Relaxed structures from a DFT study of the coincidence interface of Cu(111) with two sheets of 2H-MoS2

They can include metastable forms and reference structures, such as a clean host or a free molecule. Learned potentials proposed many of the starting structures, and made any amorphous part.

A slab (Cu71Mo24S48), relaxed in r2SCAN+rVV10 with the first 12 atoms held:
143
Lattice="-10.0695 4.3602 0 1.2587 -10.9005 0 0 0 29.9667" pbc="T T F"
S -3.981 -6.912 23.99
S -0.834 -6.549 23.99
S -9.016 -4.732 23.99
S -5.869 -4.368 23.99
S -2.722 -4.005 23.99
S -7.757 -1.825 23.99
S -4.61 -1.462 23.99
S -1.463 -1.098 23.99
S -9.645 0.718 23.99
S -6.498 1.082 23.99
S -3.352 1.445 23.99
S -8.386 3.625 23.99
Cu -4.819 -1.048 6.324
Cu -6.085 1.158 6.318
Cu -3.545 1.156 6.318
Cu 0.232 -9.744 6.397
Cu -6.086 -7.559 6.387
Cu -3.547 -7.565 6.358
Cu -1.016 -7.563 6.382
Cu -7.332 -5.391 6.435
Cu -4.811 -5.399 6.418
Cu -2.286 -5.396 6.393
Cu 0.223 -5.382 6.388
Cu -8.58 -3.21 6.423
Cu -6.075 -3.233 6.412
Cu -3.558 -3.237 6.386
Cu -1.044 -3.217 6.384
Cu -7.337 -1.027 6.363
Cu -2.3 -1.04 6.357
Cu -8.607 1.161 6.369
Cu -9.859 3.334 6.399
Cu -4.818 0.423 8.295
Cu -2.276 -8.296 8.372
Cu -3.528 -6.125 8.431
Cu -1.017 -6.116 8.447
Cu -2.292 -3.949 8.442
Cu 0.217 -3.926 8.44
Cu -6.079 -1.763 8.383
Cu -3.569 -1.781 8.377
Cu -1.056 -1.772 8.417
Cu -8.595 -1.738 8.425
Cu -7.343 0.446 8.373
Cu -2.304 0.416 8.373
Cu -8.595 2.609 8.43
Cu -6.075 2.613 8.372
Cu 0.221 -8.303 8.456
Cu -8.6 -6.124 8.457
Cu -6.065 -6.11 8.462
Cu -7.341 -3.944 8.486
Cu -4.817 -3.945 8.467
Cu -6.057 -0.276 10.344
Cu -3.599 -0.311 10.346
Cu -4.799 1.844 10.336
Cu -1.063 -9.093 10.486
Cu -4.785 -6.868 10.452
Cu -2.251 -6.909 10.484
Cu 0.272 -6.877 10.504
Cu -7.337 -6.814 10.488
Cu -3.563 -4.68 10.488
Cu -1.018 -4.667 10.504
Cu -2.355 -2.478 10.478
Cu -7.304 -2.447 10.457
Cu -4.859 -2.449 10.5
Cu 0.204 -2.439 10.487
Cu -8.555 -0.262 10.473
Cu -1.099 -0.304 10.452
Cu -7.288 1.89 10.475
Cu -8.618 -4.702 10.562
Cu -6.1 -4.632 10.58
Cu -4.802 0.424 12.329
Cu -3.512 -7.891 12.421
Cu -2.584 -0.933 12.42
Cu -7.082 -0.841 12.421
Cu -0.863 -7.714 12.47
Cu -6.107 -7.523 12.451
Cu -4.767 -5.53 12.467
Cu -2.258 -5.523 12.485
Cu 0.35 -5.384 12.488
Cu -3.69 -3.275 12.467
Cu -8.308 -3.185 12.47
Cu -1.124 -3.142 12.487
Cu 0.094 -0.838 12.455
Cu -8.605 1.265 12.466
S -3.758 -8.707 14.566
S -0.649 -8.321 14.619
S -5.631 -6.178 14.56
S -7.595 -3.61 14.578
S -4.358 -3.268 14.611
S -6.323 -0.73 14.573
S -3.124 -0.385 14.574
S 0.002 -0.053 14.592
S -8.199 1.773 14.632
S -2.489 -5.786 14.694
S 0.592 -5.442 14.707
S -1.24 -2.941 14.705
Mo 1.045 -9.099 16.161
Mo -3.986 -6.901 16.196
Mo -5.882 -4.351 16.153
Mo -7.771 -1.822 16.205
Mo -4.617 -1.449 16.163
Mo -1.461 -1.098 16.211
Mo -6.494 1.087 16.17
Mo -3.355 1.446 16.168
Mo -8.383 3.627 16.178
Mo -0.843 -6.548 16.261
Mo -2.731 -3.992 16.256
Mo -9.646 0.717 16.276
S -8.792 -6.539 17.738
S -5.672 -6.157 17.724
S -7.557 -3.658 17.725
S -4.45 -3.254 17.744
S -6.284 -0.723 17.731
S -3.161 -0.365 17.732
S -5.027 2.171 17.73
S -0.623 -8.404 17.752
S -2.543 -5.827 17.803
S -1.264 -2.889 17.814
S -9.421 -1.113 17.815
S -8.142 1.834 17.763
S -3.982 -6.913 20.874
S -0.834 -6.549 20.875
S -9.015 -4.732 20.875
S -5.869 -4.369 20.874
S -2.723 -4.005 20.875
S -7.756 -1.826 20.875
S -4.61 -1.461 20.874
S -1.464 -1.097 20.875
S -9.644 0.719 20.875
S -6.498 1.082 20.874
S -3.352 1.445 20.874
S -8.386 3.626 20.874
Mo -0.624 -8.366 22.433
Mo -5.659 -6.185 22.433
Mo -2.513 -5.822 22.432
Mo -7.547 -3.642 22.433
Mo -4.401 -3.278 22.433
Mo -1.254 -2.915 22.432
Mo -9.435 -1.098 22.432
Mo -6.288 -0.735 22.433
Mo -3.142 -0.371 22.433
Mo -8.176 1.809 22.432
Mo -5.03 2.172 22.433
Mo -10.064 4.352 22.433

A slab (Cu72Mo24S48), relaxed in r2SCAN+rVV10 with the first 12 atoms held:
144
Lattice="-10.0695 4.3602 0 1.2587 -10.9005 0 0 0 29.9667" pbc="T T F"
S -3.981 -6.912 23.99
S -0.834 -6.549 23.99
S -9.016 -4.732 23.99
S -5.869 -4.368 23.99
S -2.722 -4.005 23.99
S -7.757 -1.825 23.99
S -4.61 -1.462 23.99
S -1.463 -1.098 23.99
S -9.645 0.718 23.99
S -6.498 1.082 23.99
S -3.352 1.445 23.99
S -8.386 3.625 23.99
Cu -6.08 -7.613 6.337
Cu -3.556 -7.608 6.338
Cu -7.335 -5.434 6.349
Cu -4.813 -5.434 6.339
Cu -6.077 -3.263 6.335
Cu -3.553 -3.259 6.334
Cu -1.041 -3.254 6.349
Cu -7.343 -1.075 6.335
Cu -4.818 -1.079 6.321
Cu -2.296 -1.071 6.34
Cu -8.601 1.107 6.342
Cu -6.082 1.106 6.322
Cu -3.554 1.113 6.332
Cu -9.852 3.29 6.349
Cu 0.222 -9.785 6.353
Cu -1.039 -7.602 6.353
Cu -2.296 -5.427 6.352
Cu 0.211 -5.426 6.354
Cu -8.597 -3.25 6.353
Cu -4.819 0.376 8.336
Cu -2.297 -8.333 8.374
Cu 0.204 -8.333 8.397
Cu -8.596 -6.162 8.388
Cu -6.066 -6.164 8.373
Cu -3.543 -6.155 8.386
Cu -1.048 -6.148 8.41
Cu -7.345 -3.976 8.382
Cu -4.808 -3.979 8.372
Cu -2.291 -3.969 8.402
Cu 0.215 -3.977 8.409
Cu -8.61 -1.79 8.388
Cu -6.081 -1.807 8.351
Cu -3.557 -1.806 8.358
Cu -1.039 -1.805 8.387
Cu -7.344 0.378 8.364
Cu -2.298 0.382 8.369
Cu -8.589 2.552 8.382
Cu -6.073 2.557 8.356
Cu -7.344 -6.891 10.403
Cu -4.782 -6.927 10.406
Cu -8.644 -4.713 10.442
Cu -6.07 -4.701 10.388
Cu -3.548 -4.712 10.432
Cu -7.326 -2.488 10.407
Cu -4.82 -2.482 10.418
Cu -6.047 -0.332 10.375
Cu -3.591 -0.337 10.38
Cu -1.089 -0.33 10.433
Cu -7.283 1.812 10.433
Cu -4.805 1.787 10.389
Cu -1.072 -9.117 10.462
Cu -2.286 -6.943 10.468
Cu 0.215 -6.893 10.451
Cu -1.038 -4.698 10.475
Cu -2.327 -2.492 10.454
Cu 0.213 -2.502 10.451
Cu -8.562 -0.318 10.457
Cu -3.544 -7.835 12.431
Cu -6.083 -7.606 12.391
Cu -4.827 -5.513 12.413
Cu -7.338 -5.414 12.369
Cu -3.619 -3.288 12.437
Cu -8.498 -3.211 12.422
Cu -6.057 -3.246 12.382
Cu -2.492 -0.977 12.426
Cu -7.146 -0.948 12.426
Cu -8.588 1.2 12.446
Cu -9.952 3.43 12.435
Cu -0.938 -7.723 12.451
Cu -2.295 -5.531 12.472
Cu 0.296 -5.401 12.473
Cu -1.099 -3.188 12.474
S -3.749 -8.679 14.577
S -0.631 -8.324 14.613
S -5.62 -6.165 14.598
S -7.565 -3.626 14.583
S -4.355 -3.27 14.616
S -6.322 -0.737 14.574
S -3.095 -0.396 14.57
S -8.181 1.782 14.622
S -10.042 4.313 14.589
S -2.48 -5.786 14.697
S 0.607 -5.445 14.698
S -1.228 -2.948 14.703
Mo -7.11 -7.27 16.189
Mo -3.967 -6.902 16.211
Mo -9.013 -4.74 16.176
Mo -5.862 -4.355 16.19
Mo -7.753 -1.821 16.205
Mo -4.604 -1.448 16.157
Mo -1.448 -1.102 16.207
Mo -6.479 1.091 16.164
Mo -3.341 1.444 16.158
Mo -0.825 -6.55 16.256
Mo -2.712 -3.996 16.265
Mo -9.631 0.72 16.268
S -8.784 -6.543 17.744
S -5.656 -6.167 17.749
S -7.549 -3.652 17.74
S -6.269 -0.719 17.727
S -3.146 -0.365 17.725
S -5.008 2.162 17.73
S -0.618 -8.406 17.751
S -2.516 -5.828 17.809
S -4.424 -3.241 17.757
S -1.243 -2.89 17.813
S -9.407 -1.109 17.809
S -8.125 1.828 17.76
S -3.982 -6.913 20.874
S -0.834 -6.549 20.875
S -9.015 -4.732 20.874
S -5.869 -4.368 20.874
S -2.723 -4.005 20.875
S -7.755 -1.825 20.875
S -4.61 -1.461 20.874
S -1.464 -1.097 20.875
S -9.644 0.719 20.875
S -6.498 1.082 20.874
S -3.352 1.445 20.874
S -8.386 3.625 20.874
Mo -0.624 -8.366 22.433
Mo -5.659 -6.185 22.433
Mo -2.513 -5.822 22.432
Mo -7.547 -3.642 22.433
Mo -4.401 -3.278 22.433
Mo -1.254 -2.915 22.432
Mo -9.435 -1.099 22.432
Mo -6.288 -0.735 22.433
Mo -3.142 -0.371 22.433
Mo -8.176 1.809 22.433
Mo -5.03 2.172 22.433
Mo -10.064 4.352 22.433

A slab (Cu72Mo24S48), relaxed in r2SCAN+rVV10 with the first 12 atoms held:
144
Lattice="-10.0695 4.3602 0 1.2587 -10.9005 0 0 0 29.9667" pbc="T T F"
S -3.977 -6.917 23.99
S -0.831 -6.553 23.99
S -9.012 -4.736 23.99
S -5.865 -4.373 23.99
S -2.719 -4.01 23.99
S -7.753 -1.83 23.99
S -4.607 -1.466 23.99
S -1.46 -1.103 23.99
S -9.641 0.714 23.99
S -6.495 1.077 23.99
S -3.348 1.441 23.99
S -8.383 3.621 23.99
Cu -3.965 -7.64 6.337
Cu -7.757 -1.106 6.344
Cu -5.24 -1.115 6.337
Cu -9.021 1.086 6.337
Cu -6.495 1.077 6.324
Cu -3.973 1.076 6.344
Cu -7.754 3.262 6.344
Cu -0.2 -9.82 6.394
Cu -1.445 -7.638 6.373
Cu -7.757 -5.464 6.394
Cu -5.228 -5.468 6.358
Cu -2.712 -5.458 6.351
Cu -0.201 -5.454 6.358
Cu -9.01 -3.286 6.394
Cu -6.498 -3.298 6.373
Cu -3.977 -3.291 6.351
Cu -1.468 -3.28 6.351
Cu -2.727 -1.107 6.358
Cu -0.213 -1.093 6.373
Cu 1.058 -10.547 8.441
Cu -2.706 -8.373 8.38
Cu -0.199 -8.372 8.441
Cu -6.474 -6.193 8.394
Cu -3.951 -6.194 8.393
Cu -1.455 -6.177 8.402
Cu -7.757 -4.011 8.441
Cu -5.228 -4.021 8.402
Cu -2.719 -4.01 8.406
Cu -0.211 -3.985 8.393
Cu -3.994 -1.85 8.393
Cu -9.02 -1.81 8.394
Cu -6.504 -1.839 8.38
Cu -1.474 -1.831 8.402
Cu -5.242 0.339 8.353
Cu -2.732 0.334 8.394
Cu -7.761 0.362 8.353
Cu -9.016 2.543 8.38
Cu -6.481 2.531 8.353
Cu -5.194 -6.941 10.414
Cu -6.521 -0.353 10.391
Cu -4.02 -0.4 10.414
Cu -9.011 -0.328 10.414
Cu -7.72 1.815 10.391
Cu -5.243 1.77 10.391
Cu -1.446 -9.138 10.451
Cu -2.665 -6.955 10.458
Cu -7.725 -6.884 10.451
Cu -0.175 -6.918 10.456
Cu -6.509 -4.758 10.456
Cu -3.966 -4.759 10.459
Cu -1.446 -4.715 10.459
Cu -5.296 -2.583 10.458
Cu -2.744 -2.555 10.459
Cu -7.796 -2.548 10.451
Cu -0.195 -2.491 10.458
Cu -1.472 -0.353 10.456
Cu -9.012 -4.736 10.558
Cu -1.294 -7.753 12.446
Cu -3.925 -7.743 12.423
Cu -5.236 -5.547 12.439
Cu -0.129 -5.421 12.439
Cu -6.672 -3.372 12.446
Cu -5.348 -1.099 12.423
Cu -2.791 -1.061 12.439
Cu -7.753 -1.042 12.403
Cu -0.189 -0.905 12.446
Cu -4.03 1.047 12.403
Cu -8.952 1.172 12.423
Cu -7.701 3.227 12.403
Cu -2.647 -5.516 12.476
Cu -4.059 -3.319 12.476
Cu -1.45 -3.195 12.476
S -3.776 -8.707 14.565
S -0.658 -8.327 14.576
S -5.638 -6.146 14.624
S 0.591 -5.47 14.624
S -7.488 -3.636 14.576
S -6.258 -0.745 14.565
S -3.11 -0.413 14.624
S -0.011 -0.066 14.576
S -8.192 1.783 14.565
S -2.528 -5.786 14.702
S -4.353 -3.287 14.702
S -1.276 -2.956 14.702
Mo -9.012 -4.736 16.127
Mo -6.495 1.077 16.149
Mo -3.991 -6.913 16.219
Mo -0.842 -6.56 16.225
Mo -5.865 -4.36 16.225
Mo -7.753 -1.833 16.165
Mo -4.597 -1.457 16.219
Mo -1.449 -1.11 16.225
Mo -9.638 0.7 16.219
Mo -3.346 1.443 16.165
Mo -8.386 3.621 16.165
Mo -2.719 -4.01 16.298
S -0.606 -8.402 17.724
S -8.782 -6.524 17.724
S -7.579 -3.644 17.724
S -6.303 -0.726 17.727
S -8.152 1.813 17.727
S -5.029 2.144 17.727
S -5.679 -6.196 17.761
S -2.516 -5.861 17.813
S -4.424 -3.26 17.813
S -1.217 -2.908 17.813
S -9.414 -1.12 17.761
S -3.132 -0.352 17.761
S -3.978 -6.918 20.875
S -0.83 -6.554 20.874
S -9.012 -4.736 20.875
S -5.867 -4.373 20.874
S -2.719 -4.01 20.875
S -7.753 -1.83 20.874
S -4.607 -1.465 20.875
S -1.46 -1.102 20.874
S -9.64 0.714 20.875
S -6.495 1.077 20.874
S -3.348 1.441 20.874
S -8.383 3.62 20.874
Mo -0.621 -8.37 22.433
Mo -5.656 -6.19 22.433
Mo -2.509 -5.827 22.432
Mo -7.544 -3.646 22.433
Mo -4.397 -3.283 22.432
Mo -1.25 -2.919 22.432
Mo -9.431 -1.103 22.433
Mo -6.285 -0.739 22.433
Mo -3.138 -0.376 22.433
Mo -8.173 1.804 22.433
Mo -5.026 2.167 22.433
Mo -10.061 4.347 22.433

A slab (Cu73Mo24S48), relaxed in r2SCAN+rVV10 with the first 12 atoms held:
145
Lattice="-10.0695 4.3602 0 1.2587 -10.9005 0 0 0 29.9667" pbc="T T F"
S -2.092 -9.431 23.99
S -7.127 -7.251 23.99
S -3.98 -6.888 23.99
S -0.833 -6.525 23.99
S -9.015 -4.708 23.99
S -5.868 -4.345 23.99
S -2.722 -3.981 23.99
S -7.756 -1.801 23.99
S -4.61 -1.438 23.99
S -1.463 -1.074 23.99
S -9.644 0.742 23.99
S -6.498 1.106 23.99
Cu -3.969 -8.335 6.32
Cu -1.458 -8.33 6.321
Cu -7.754 -6.186 6.325
Cu -5.239 -6.174 6.32
Cu -2.733 -6.155 6.32
Cu -0.217 -6.152 6.282
Cu -9.014 -3.988 6.286
Cu -6.499 -3.997 6.282
Cu -3.993 -3.983 6.321
Cu -1.485 -3.971 6.325
Cu -7.756 -1.801 6.255
Cu -5.234 -1.797 6.286
Cu -2.724 -1.792 6.349
Cu -0.211 -1.807 6.349
Cu -9.021 0.381 6.286
Cu -6.483 0.385 6.282
Cu -3.96 0.393 6.325
Cu -1.454 0.377 6.349
Cu -7.748 2.549 6.321
Cu -7.76 -4.73 8.321
Cu -0.221 -4.693 8.321
Cu -9.023 -2.518 8.284
Cu -6.502 -2.54 8.284
Cu -7.744 -0.346 8.284
Cu -5.218 -0.34 8.321
Cu -2.705 -9.048 8.371
Cu -0.201 -9.048 8.351
Cu -6.489 -6.912 8.371
Cu -3.98 -6.888 8.383
Cu -1.474 -6.857 8.356
Cu -5.26 -4.733 8.356
Cu -2.747 -4.704 8.371
Cu -3.999 -2.535 8.351
Cu -1.478 -2.523 8.395
Cu -0.201 -0.364 8.395
Cu -2.709 -0.337 8.395
Cu -9 1.819 8.351
Cu -6.466 1.826 8.356
Cu -7.78 -3.267 10.297
Cu -6.474 -1.089 10.297
Cu -9.014 -1.047 10.297
Cu 1.021 -9.812 10.395
Cu -5.222 -7.643 10.439
Cu -2.705 -7.586 10.439
Cu -0.212 -7.568 10.365
Cu -6.554 -5.482 10.422
Cu -4.014 -5.435 10.439
Cu -1.475 -5.362 10.422
Cu -5.276 -3.285 10.365
Cu -2.749 -3.223 10.433
Cu -0.202 -3.217 10.395
Cu -3.949 -1.095 10.395
Cu -7.711 1.089 10.365
Cu -5.17 1.08 10.422
Cu -2.68 1.114 10.433
Cu -9.029 3.246 10.433
Cu -1.463 -1.074 10.521
Cu -9.04 -3.956 12.333
Cu -7.756 -1.801 12.266
Cu -5.248 -1.836 12.333
Cu -8.981 0.389 12.333
Cu -1.4 -8.294 12.425
Cu -7.941 -6.256 12.423
Cu -0.167 -6.055 12.39
Cu -6.608 -4.003 12.39
Cu -4.052 -3.951 12.425
Cu -1.452 -3.774 12.423
Cu -6.424 0.294 12.39
Cu -3.806 0.266 12.423
Cu -7.747 2.481 12.425
Cu -3.91 -8.396 12.464
Cu -5.321 -6.195 12.464
Cu -2.71 -6.074 12.464
S -0.666 -8.346 14.625
S -8.748 -6.511 14.574
S 0.607 -5.461 14.603
S -7.51 -3.629 14.603
S -4.375 -3.289 14.625
S -1.27 -2.947 14.574
S -6.297 -0.674 14.603
S -3.181 -0.305 14.574
S -8.158 1.871 14.625
S -3.791 -8.665 14.702
S -5.614 -6.164 14.702
S -2.536 -5.835 14.702
Mo -1.463 -1.074 16.126
Mo -2.103 -9.438 16.224
Mo -7.127 -7.239 16.224
Mo -0.836 -6.54 16.231
Mo -9.013 -4.713 16.175
Mo -5.854 -4.339 16.231
Mo -2.711 -3.987 16.224
Mo -7.756 -1.801 16.181
Mo -4.606 -1.433 16.175
Mo -9.65 0.743 16.175
Mo -6.51 1.115 16.231
Mo -3.98 -6.888 16.299
S -7.562 -3.612 17.747
S -1.238 -2.859 17.726
S -9.422 -1.064 17.747
S -6.285 -0.728 17.747
S -3.121 -0.377 17.726
S -0.03 0.013 17.726
S -0.608 -8.364 17.767
S -5.685 -6.145 17.817
S -2.484 -5.784 17.817
S -4.388 -3.23 17.767
S -8.203 1.83 17.767
S -5.03 2.165 17.817
S -2.091 -9.432 20.875
S -7.128 -7.252 20.875
S -3.98 -6.888 20.875
S -0.832 -6.525 20.875
S -9.014 -4.708 20.875
S -5.868 -4.343 20.875
S -2.721 -3.98 20.875
S -7.756 -1.801 20.874
S -4.609 -1.437 20.875
S -1.463 -1.074 20.875
S -9.645 0.742 20.875
S -6.499 1.105 20.875
Mo -3.77 -8.705 22.432
Mo -0.623 -8.342 22.433
Mo -8.805 -6.525 22.433
Mo -5.659 -6.161 22.432
Mo -2.511 -5.798 22.432
Mo -7.547 -3.618 22.433
Mo -4.4 -3.254 22.433
Mo -1.253 -2.891 22.433
Mo -9.434 -1.074 22.433
Mo -6.288 -0.711 22.433
Mo -3.141 -0.348 22.433
Mo -8.176 1.832 22.433

A slab (Cu73Mo24S48), relaxed in r2SCAN+rVV10 with the first 12 atoms held:
145
Lattice="-10.0695 4.3602 0 1.2587 -10.9005 0 0 0 29.9667" pbc="T T F"
S -2.095 -9.435 23.99
S -7.13 -7.255 23.99
S -3.983 -6.892 23.99
S -0.836 -6.529 23.99
S -9.018 -4.712 23.99
S -5.871 -4.349 23.99
S -2.724 -3.985 23.99
S -7.759 -1.805 23.99
S -4.612 -1.442 23.99
S -1.466 -1.078 23.99
S -9.647 0.738 23.99
S -6.5 1.102 23.99
Cu 0.53 -10.221 6.349
Cu -3.242 -8.049 6.329
Cu -0.732 -8.041 6.338
Cu -7.027 -5.874 6.333
Cu -4.506 -5.882 6.312
Cu -1.989 -5.871 6.32
Cu 0.518 -5.866 6.324
Cu -8.294 -3.683 6.324
Cu -5.774 -3.694 6.3
Cu -3.249 -3.691 6.303
Cu -0.733 -3.684 6.327
Cu -7.036 -1.51 6.306
Cu -4.509 -1.508 6.304
Cu -1.983 -1.5 6.332
Cu -8.288 0.672 6.327
Cu -5.765 0.67 6.322
Cu -3.241 0.679 6.334
Cu -7.021 2.846 6.331
Cu -9.539 2.856 6.345
Cu -7.045 -4.408 8.35
Cu -4.514 -4.424 8.324
Cu -5.778 -2.239 8.319
Cu -3.249 -2.239 8.33
Cu -7.023 -0.063 8.35
Cu -4.496 -0.06 8.348
Cu -1.974 -8.767 8.385
Cu 0.515 -8.761 8.389
Cu -8.292 -6.594 8.387
Cu -5.767 -6.601 8.359
Cu -3.24 -6.594 8.366
Cu -0.735 -6.582 8.391
Cu -1.992 -4.419 8.351
Cu -8.301 -2.226 8.365
Cu -0.731 -2.236 8.373
Cu -9.547 -0.058 8.368
Cu -1.988 -0.051 8.385
Cu -8.277 2.118 8.371
Cu -5.745 2.117 8.361
Cu -4.513 -2.943 10.34
Cu -4.499 -7.332 10.39
Cu -1.982 -7.324 10.444
Cu 0.521 -7.3 10.449
Cu -8.293 -5.141 10.415
Cu -5.779 -5.123 10.364
Cu -3.265 -5.126 10.398
Cu -0.748 -5.107 10.445
Cu -7.027 -2.924 10.383
Cu -2.015 -2.949 10.391
Cu -8.283 -0.752 10.419
Cu -5.723 -0.802 10.381
Cu -3.241 -0.839 10.416
Cu -9.561 1.418 10.416
Cu -7.004 1.386 10.386
Cu -4.457 1.354 10.409
Cu -8.318 3.563 10.422
Cu -0.712 -9.546 10.463
Cu -0.752 -0.826 10.469
Cu 0.636 -10.294 12.444
Cu -3.246 -8.135 12.434
Cu -4.546 -5.879 12.392
Cu -6.975 -5.85 12.384
Cu -8.209 -3.635 12.44
Cu -5.725 -3.589 12.361
Cu -3.322 -3.624 12.381
Cu -0.829 -3.554 12.423
Cu -6.988 -1.421 12.409
Cu -3.175 0.479 12.437
Cu -5.722 0.628 12.38
Cu -8.325 0.787 12.412
Cu -7.03 2.841 12.372
Cu -0.697 -8.096 12.474
Cu -2.052 -5.866 12.457
Cu 0.509 -5.783 12.465
S -4.397 -3.262 14.548
S 1.221 -10.852 14.594
S -3.743 -8.668 14.64
S -5.651 -6.149 14.578
S -1.232 -2.93 14.598
S -6.311 -0.733 14.572
S -3.152 -0.301 14.588
S -8.175 1.798 14.564
S -0.639 -8.313 14.713
S -2.475 -5.816 14.687
S 0.611 -5.479 14.7
S -7.606 -3.619 14.66
Mo -4.615 -1.437 16.15
Mo -2.103 -9.432 16.233
Mo 1.038 -9.08 16.243
Mo -7.141 -7.258 16.16
Mo -3.988 -6.877 16.23
Mo -5.88 -4.343 16.181
Mo -2.723 -3.982 16.196
Mo -7.764 -1.808 16.235
Mo -1.476 -1.084 16.165
Mo -9.643 0.734 16.213
Mo -6.504 1.107 16.175
Mo -0.84 -6.529 16.297
S -5.698 -6.159 17.738
S -4.414 -3.243 17.722
S -1.261 -2.885 17.745
S -6.267 -0.703 17.735
S -3.15 -0.381 17.735
S -0.001 -0.029 17.741
S -8.169 1.845 17.732
S -3.8 -8.709 17.769
S -0.635 -8.371 17.825
S -2.546 -5.772 17.804
S -7.535 -3.632 17.78
S -9.419 -1.055 17.813
S -2.096 -9.436 20.875
S -7.13 -7.255 20.875
S -3.984 -6.892 20.874
S -0.836 -6.529 20.875
S -9.017 -4.713 20.875
S -5.87 -4.349 20.874
S -2.725 -3.984 20.875
S -7.758 -1.805 20.875
S -4.612 -1.442 20.874
S -1.466 -1.078 20.875
S -9.647 0.74 20.875
S -6.501 1.101 20.875
Mo -3.773 -8.709 22.433
Mo -0.627 -8.346 22.432
Mo -8.808 -6.529 22.433
Mo -5.661 -6.165 22.433
Mo -2.515 -5.802 22.432
Mo -7.549 -3.622 22.433
Mo -4.403 -3.258 22.433
Mo -1.256 -2.895 22.433
Mo -9.437 -1.078 22.432
Mo -6.29 -0.715 22.433
Mo -3.144 -0.352 22.433
Mo -8.179 1.828 22.433

A slab (Cu74Mo24S48), relaxed in r2SCAN+rVV10 with the first 12 atoms held:
146
Lattice="-10.0695 4.3602 0 1.2587 -10.9005 0 0 0 29.9667" pbc="T T F"
S -2.09 -9.445 23.99
S -7.125 -7.265 23.99
S -3.978 -6.901 23.99
S -0.831 -6.538 23.99
S -9.013 -4.721 23.99
S -5.866 -4.358 23.99
S -2.719 -3.995 23.99
S -7.754 -1.814 23.99
S -4.607 -1.451 23.99
S -1.461 -1.088 23.99
S -9.642 0.729 23.99
S -6.495 1.092 23.99
Cu -4.059 -8.437 6.299
Cu -1.544 -8.446 6.292
Cu -7.828 -6.264 6.3
Cu -5.312 -6.265 6.305
Cu -2.804 -6.267 6.291
Cu -0.289 -6.266 6.276
Cu -9.091 -4.09 6.292
Cu -6.57 -4.086 6.298
Cu -4.061 -4.086 6.294
Cu -1.553 -4.083 6.276
Cu -7.836 -1.9 6.279
Cu -5.319 -1.898 6.285
Cu -2.807 -1.901 6.282
Cu -0.287 -1.899 6.283
Cu -9.1 0.286 6.272
Cu -6.579 0.291 6.278
Cu -4.063 0.284 6.286
Cu -1.542 0.275 6.29
Cu -7.831 2.467 6.291
Cu -0.285 -9.171 8.326
Cu -1.548 -6.996 8.328
Cu -7.827 -4.809 8.339
Cu -5.312 -4.821 8.35
Cu -2.802 -4.827 8.332
Cu -0.289 -4.81 8.296
Cu -9.098 -2.632 8.305
Cu -6.581 -2.628 8.317
Cu -4.072 -2.64 8.321
Cu -1.547 -2.632 8.309
Cu -7.839 -0.436 8.299
Cu -5.333 -0.44 8.317
Cu -2.814 -0.447 8.317
Cu -0.276 -0.442 8.325
Cu -9.086 1.743 8.316
Cu -6.574 1.746 8.34
Cu -4.068 1.736 8.34
Cu -6.561 -6.98 8.354
Cu -4.053 -6.994 8.364
Cu -2.817 -3.375 10.346
Cu -0.266 -3.369 10.328
Cu -9.076 -1.187 10.324
Cu -4.092 -1.186 10.338
Cu -1.54 -1.172 10.328
Cu 0.979 -9.851 10.389
Cu -5.306 -7.716 10.429
Cu -2.779 -7.713 10.423
Cu -0.257 -7.705 10.371
Cu -6.603 -5.52 10.424
Cu -4.065 -5.541 10.418
Cu -1.521 -5.543 10.374
Cu -5.376 -3.37 10.378
Cu -7.876 -3.329 10.379
Cu -6.619 -1.196 10.36
Cu -7.818 0.989 10.366
Cu -5.315 0.998 10.392
Cu -2.792 1.022 10.366
Cu -9.081 3.188 10.372
Cu -0.296 -1.952 12.341
Cu -2.814 -1.905 12.316
Cu -9.049 0.2 12.343
Cu -1.523 0.257 12.341
Cu -1.397 -8.415 12.413
Cu -7.894 -6.309 12.408
Cu -2.775 -6.208 12.443
Cu -0.204 -6.23 12.366
Cu -6.777 -4.03 12.416
Cu -4.136 -4.036 12.412
Cu -1.541 -4.048 12.364
Cu -5.371 -1.913 12.35
Cu -6.538 0.201 12.396
Cu -3.994 0.257 12.386
Cu -7.837 2.371 12.427
Cu -3.997 -8.458 12.454
Cu -5.374 -6.256 12.458
S -9.438 -1.075 14.549
S -0.663 -8.342 14.607
S -8.772 -6.501 14.594
S -7.497 -3.639 14.578
S -4.377 -3.293 14.634
S -1.244 -2.899 14.585
S -6.289 -0.682 14.581
S -3.164 -0.329 14.598
S -3.787 -8.672 14.699
S -5.622 -6.172 14.704
S -2.537 -5.825 14.683
S -8.144 1.881 14.659
Mo -7.749 -1.802 16.149
Mo -2.094 -9.431 16.224
Mo -7.123 -7.236 16.245
Mo -0.829 -6.524 16.202
Mo -9.013 -4.693 16.169
Mo -5.858 -4.343 16.224
Mo -2.705 -3.982 16.227
Mo -4.607 -1.439 16.19
Mo -1.46 -1.066 16.18
Mo -9.634 0.75 16.182
Mo -6.497 1.11 16.235
Mo -3.976 -6.885 16.291
S 1.239 -10.858 17.747
S -7.559 -3.598 17.733
S -1.229 -2.871 17.746
S -9.411 -1.07 17.723
S -6.294 -0.737 17.741
S -3.134 -0.364 17.75
S -0.606 -8.337 17.753
S -5.671 -6.141 17.82
S -2.472 -5.784 17.801
S -4.387 -3.239 17.769
S -8.189 1.827 17.78
S -5.021 2.173 17.814
S -2.089 -9.445 20.875
S -7.125 -7.264 20.875
S -3.978 -6.901 20.875
S -0.83 -6.538 20.875
S -9.012 -4.721 20.875
S -5.866 -4.356 20.875
S -2.719 -3.993 20.875
S -7.754 -1.814 20.875
S -4.607 -1.45 20.875
S -1.46 -1.087 20.875
S -9.642 0.729 20.875
S -6.496 1.092 20.875
Mo -3.768 -8.718 22.432
Mo -0.621 -8.354 22.433
Mo -8.803 -6.538 22.433
Mo -5.656 -6.174 22.432
Mo -2.509 -5.811 22.432
Mo -7.544 -3.631 22.433
Mo -4.397 -3.267 22.433
Mo -1.251 -2.904 22.433
Mo -9.432 -1.088 22.433
Mo -6.286 -0.724 22.433
Mo -3.139 -0.361 22.433
Mo -8.174 1.819 22.433
